Relaxed crystal structures

Fe6GaB2 (Immm), relaxed in r2SCAN:
{"group": "Immm", "cell": {"a": 6.694, "b": 7.172, "c": 7.781}, "sites": [["Fe", "8l", 0, 0.2212, 0.2464], ["Fe", "8m", 0.2995, 0, 0.318], ["Fe", "8n", 0.2904, 0.2009, 0], ["Ga", "2a", 0, 0, 0], ["Ga", "2c", 0.5, 0.5, 0], ["B", "4g", 0, 0.3676, 0], ["B", "4j", 0.5, 0, 0.1113]]}
